Relaxed surfaces of MnFeS2 (P-3m1)

Miller indices refer to the conventional cell with roughly a = 3.6 Å, c = 5.8 Å. A slab's termination, or an adsorbate's site, needn't be the most stable one. Unless it was free, the lattice is the bulk crystal's, which may come from another functional.

A (01-11) slab (8 Fe, 8 Mn and 16 S atoms, net moment 8 μB), relaxed in r2SCAN with the first 14 atoms held:
32
Lattice="6.8905 0 0 1.81 6.8272 0 0 0 25.1476" pbc="T T F"
S 6.49 0.106 11.008
S 7.395 3.52 11.008
Mn 1.81 1.347 11.215
Mn 2.715 4.761 11.215
S 4.02 2.588 11.423
S 4.925 6.001 11.423
Fe 6.16 2.02 12.574
Fe 7.065 5.434 12.574
S 1.41 1.453 13.725
S 2.315 4.867 13.725
Mn 3.62 2.694 13.932
Mn 4.525 6.107 13.932
S 4.925 0.521 14.14
S 5.83 3.935 14.14
S 5.82 2.085 8.048
S 6.769 5.506 8.003
Mn 0.93 3.404 8.576
Mn 1.899 6.791 8.583
S 2.249 1.305 8.689
S 3.1 4.574 8.67
Fe 4.844 6.008 8.957
Fe 4.513 1.05 9.677
Fe 5.226 3.646 9.671
Fe 1.109 3.808 15.477
Fe 1.821 6.404 15.47
Fe 1.491 1.447 16.19
S 3.235 2.881 16.478
S 4.086 6.15 16.458
Mn 4.436 0.663 16.564
Mn 5.405 4.051 16.571
S 6.457 1.948 17.145
S 7.405 5.369 17.1

A (01-11) slab (4 Fe, 4 Mn and 8 S atoms, net moment 4 μB), relaxed in r2SCAN with the first 8 atoms held:
16
Lattice="3.5315 0 0 -1.7658 6.6604 0 0 0 23.9968" pbc="T T F"
Fe 1.766 4.032 9.857
S 1.766 6.246 11.008
Mn 1.766 1.404 11.215
S 0 3.223 11.423
Fe 0 5.437 12.574
S 1.766 0.99 13.725
Mn 0 2.809 13.932
S 1.766 4.627 14.14
S 0 5.346 7.599
Fe 0 3.32 8.321
Mn 0 0.015 8.519
S 1.766 1.835 8.661
Fe 0 0.334 15.638
S 0 2.499 16.44
Mn 1.766 4.197 16.525
S 0 5.953 16.919

A (11-21) slab (14 Fe, 14 Mn and 28 S atoms, net moment 14 μB), relaxed in r2SCAN with the first 22 atoms held:
56
Lattice="6.1168 0 0 0 12.3492 0 0 0 26.1242" pbc="T T F"
S 4.078 3.203 10.935
S 1.019 9.378 10.935
Mn 0 4.66 11.37
Mn 3.058 10.834 11.37
S 2.039 6.116 11.805
S 5.097 12.291 11.805
Fe 3.058 1.32 12.216
Fe 0 7.495 12.216
S 1.019 2.698 12.627
S 4.078 8.873 12.627
Mn 3.058 4.155 13.062
Mn 0 10.329 13.062
S 5.097 5.611 13.497
S 2.039 11.786 13.497
Fe 0 0.815 13.908
Fe 3.058 6.99 13.908
S 4.078 2.193 14.319
S 1.019 8.368 14.319
Mn 0 3.65 14.754
Mn 3.058 9.824 14.754
S 2.039 5.106 15.189
S 5.097 11.281 15.189
S 4.33 4.536 7.255
S 0.779 10.334 7.511
S 4.476 0.767 8.007
S 1.923 6.999 8.149
Mn 0.109 5.51 8.201
Mn 2.745 11.414 8.16
Fe 5.062 2.872 8.548
Fe 0.36 8.548 8.929
S 1.126 3.499 9.174
Mn 3.157 5.179 9.263
S 4.016 9.719 9.255
Mn 5.803 11.414 9.341
Fe 2.918 1.987 9.371
S 1.799 0.219 10.148
S 5.096 6.631 10.072
Fe 2.706 7.921 10.211
Fe 0.046 1.783 10.667
Fe 6.071 6.526 15.457
Fe 3.41 0.388 15.913
S 4.318 8.091 15.976
S 1.02 1.679 16.052
Fe 3.199 6.323 16.753
Mn 0.314 9.244 16.783
Mn 2.959 3.131 16.861
S 2.101 10.939 16.869
S 4.991 4.811 16.951
Fe 5.757 12.111 17.195
Fe 1.055 5.438 17.576
Mn 6.008 2.799 17.924
S 4.194 1.31 17.975
Mn 3.372 9.245 17.964
S 1.641 7.543 18.117
S 5.338 10.325 18.613
S 1.787 3.774 18.869

A (11-20) slab (6 Fe, 6 Mn and 12 S atoms, net moment 6 μB), relaxed in r2SCAN with the first 8 atoms held:
24
Lattice="5.9167 0 0 0 6.1168 0 0 0 23.1088" pbc="T T F"
Mn 0 0 10.672
Fe 2.958 0 10.672
S 4.397 2.039 10.672
S 1.52 4.078 10.672
S 1.52 1.019 12.437
Mn 0 3.058 12.437
Fe 2.958 3.058 12.437
S 4.397 5.097 12.437
S 4.384 1.773 6.969
S 1.533 4.344 6.969
Mn 0 0 7.417
Fe 2.958 0 7.69
Fe 2.958 3.058 8.471
Mn 0 3.058 8.685
S 1.484 1.133 8.968
S 4.432 4.984 8.968
S 4.432 1.925 14.141
S 1.484 4.192 14.141
Mn 0 0 14.424
Fe 2.958 0 14.638
Fe 2.958 3.058 15.419
Mn 0 3.058 15.692
S 1.533 1.285 16.14
S 4.384 4.832 16.14
